Relaxed structures: Ta4Au

In Ta4Au, every Ta atom was replaced by Ti, V or Mo. Each began in the structure of Ta4Au, and the atoms and the lattice relaxed within its symmetry.

Ti4Au (started in Fmmm), relaxed in PBEsol (VASP) (doubtful: it relaxed to a cell whose proportions differ from the given one's by over 8%):
{"group": "I4/mmm", "cell": {"a": 2.912, "c": 19.492}, "sites": [["Au", "2a", 0, 0, 0], ["Ti", "4e", 0, 0, 0.1986], ["Ti", "4e", 0, 0, 0.4001]]}

V4Au (Fmmm), relaxed in PBEsol (VASP):
{"group": "Fmmm", "cell": {"a": 3.14, "b": 4.249, "c": 20.709}, "sites": [["Au", "4a", 0, 0, 0], ["V", "8i", 0, 0, 0.2012], ["V", "8i", 0, 0, 0.3914]]}

Mo4Au (Fmmm), unstable to distortion according to a learned potential, relaxed in PBEsol (VASP):
{"group": "Fmmm", "cell": {"a": 3.18, "b": 4.366, "c": 22.545}, "sites": [["Au", "4a", 0, 0, 0], ["Mo", "8i", 0, 0, 0.2009], ["Mo", "8i", 0, 0, 0.396]]}

V4Au (Fmmm), held on the lattice of Ta4Au, relaxed in r2SCAN (VASP):
{"group": "Fmmm", "cell": {"a": 3.446, "b": 4.569, "c": 22.716}, "sites": [["Au", "4a", 0, 0, 0], ["V", "8i", 0, 0, 0.202], ["V", "8i", 0, 0, 0.3829]]}

V4Au (Fmmm), held on the lattice of Ta4Au, relaxed in PBEsol (VASP):
{"group": "Fmmm", "cell": {"a": 3.42, "b": 4.501, "c": 22.682}, "sites": [["Au", "4a", 0, 0, 0], ["V", "8i", 0, 0, 0.201], ["V", "8i", 0, 0, 0.3849]]}
